Relaxed point defects in V4AlC3 (P63/mmc)

Each is one defect in a periodic cell, named by the atoms that it adds and removes. Nearby atoms may have rearranged, and its site needn't be the most stable one. Unless it was free, the lattice is the bulk crystal's, which may come from another functional.

Sb in place of one C atom (Al18C53SbV72), relaxed in r2SCAN:
144
Lattice="-8.7199 0 0 4.3599 -7.5516 0 0 0 22.7133" pbc="T T T"
C -2.9 -5.024 0
C 2.9 -5.024 0
C -4.36 -2.517 0.006
C -1.459 -2.528 0
C 1.459 -2.528 0
C -5.801 0 0
C -2.919 0 0
Sb 0 0 0
V -1.451 -5.872 1.24
V 1.451 -5.872 1.24
V 0 -3.359 1.24
V -5.819 -3.36 1.251
V -2.901 -3.36 1.251
V -4.36 -0.833 1.251
V -4.36 -5.658 1.429
V -7.08 -0.947 1.429
V -1.64 -0.947 1.429
C -2.897 -6.707 2.501
C 0 -6.709 2.471
C 2.897 -6.707 2.501
C -1.45 -4.197 2.471
C 1.45 -4.197 2.471
C 0 -1.689 2.501
C -4.36 -4.126 2.566
C -5.753 -1.713 2.566
C -2.967 -1.713 2.566
V 0 -5.034 3.525
V -1.439 -7.529 3.573
V 1.439 -7.529 3.573
V -2.88 -5.033 3.573
V 2.88 -5.033 3.573
V -4.36 -2.517 3.608
V -1.441 -2.541 3.573
V 1.441 -2.541 3.573
V 0 0 3.561
Al -4.36 -5.875 5.713
Al -1.442 -5.867 5.717
Al 1.442 -5.867 5.717
Al -5.826 -3.364 5.727
Al -2.893 -3.364 5.727
Al 0 -3.369 5.717
Al -7.267 -0.839 5.713
Al -4.36 -0.824 5.727
Al -1.452 -0.839 5.713
V -1.454 -7.55 7.865
V 1.454 -7.55 7.865
V -2.906 -5.036 7.865
V 0 -5.034 7.868
V 2.906 -5.036 7.865
V -4.36 -2.517 7.862
V -1.452 -2.517 7.865
V 1.452 -2.517 7.865
V 0 0 7.864
C -2.907 -6.713 8.921
C 0 -6.713 8.922
C 2.907 -6.713 8.921
C -4.36 -4.195 8.92
C -1.453 -4.195 8.922
C 1.453 -4.195 8.922
C -5.813 -1.678 8.92
C -2.907 -1.678 8.92
C 0 -1.678 8.921
V -4.36 -5.874 10.129
V -1.453 -5.874 10.131
V 1.453 -5.874 10.131
V -5.813 -3.356 10.129
V -2.907 -3.356 10.129
V 0 -3.356 10.131
V -7.267 -0.839 10.129
V -4.36 -0.839 10.129
V -1.453 -0.839 10.129
C -2.907 -5.034 11.357
C 0 -5.034 11.357
C 2.907 -5.034 11.357
C -4.36 -2.517 11.356
C -1.453 -2.517 11.357
C 1.453 -2.517 11.357
C -5.813 0 11.357
C -2.907 0 11.357
C 0 0 11.357
V -2.907 -6.713 12.584
V 0 -6.712 12.584
V 2.907 -6.713 12.584
V -4.36 -4.195 12.583
V -1.453 -4.195 12.584
V 1.453 -4.195 12.584
V -5.813 -1.678 12.583
V -2.907 -1.678 12.583
V 0 -1.678 12.584
C -4.36 -5.874 13.792
C -1.453 -5.874 13.794
C 1.453 -5.874 13.794
C -5.813 -3.356 13.792
C -2.907 -3.356 13.792
C 0 -3.356 13.794
C -7.267 -0.839 13.792
C -4.36 -0.839 13.792
C -1.453 -0.839 13.792
V -5.812 -5.034 14.848
V -2.908 -5.034 14.848
V -7.266 -2.516 14.848
V -4.36 -2.517 14.846
V -1.454 -2.516 14.848
V -5.814 -0.001 14.848
V -2.906 -0.001 14.848
V 0 0 14.85
V 0 -5.034 14.852
Al -2.908 -6.713 17
Al 0 -6.728 16.986
Al 2.908 -6.713 17
Al -4.36 -4.182 16.996
Al -1.466 -4.188 16.986
Al 1.466 -4.188 16.986
Al -5.802 -1.685 16.996
Al -2.918 -1.685 16.996
Al 0 -1.677 17
V -5.801 -5.01 19.141
V -2.919 -5.01 19.141
V 0 -5.034 19.105
V -7.24 -2.518 19.141
V -1.48 -2.518 19.141
V -5.799 -0.023 19.141
V -2.921 -0.023 19.141
V -4.36 -2.517 19.189
V 0 0 19.153
C -1.393 -5.839 20.147
C 1.393 -5.839 20.147
C 0 -3.426 20.147
C -4.36 -5.862 20.212
C -5.81 -3.355 20.242
C -2.91 -3.355 20.242
C -7.257 -0.845 20.212
C -4.36 -0.843 20.242
C -1.463 -0.845 20.212
V -2.72 -6.605 21.285
V 2.72 -6.605 21.285
V 0 -1.893 21.285
V 0 -6.719 21.462
V -4.36 -4.192 21.474
V -1.459 -4.192 21.462
V 1.459 -4.192 21.462
V -5.811 -1.68 21.474
V -2.909 -1.68 21.474
C 0 -5.034 22.707
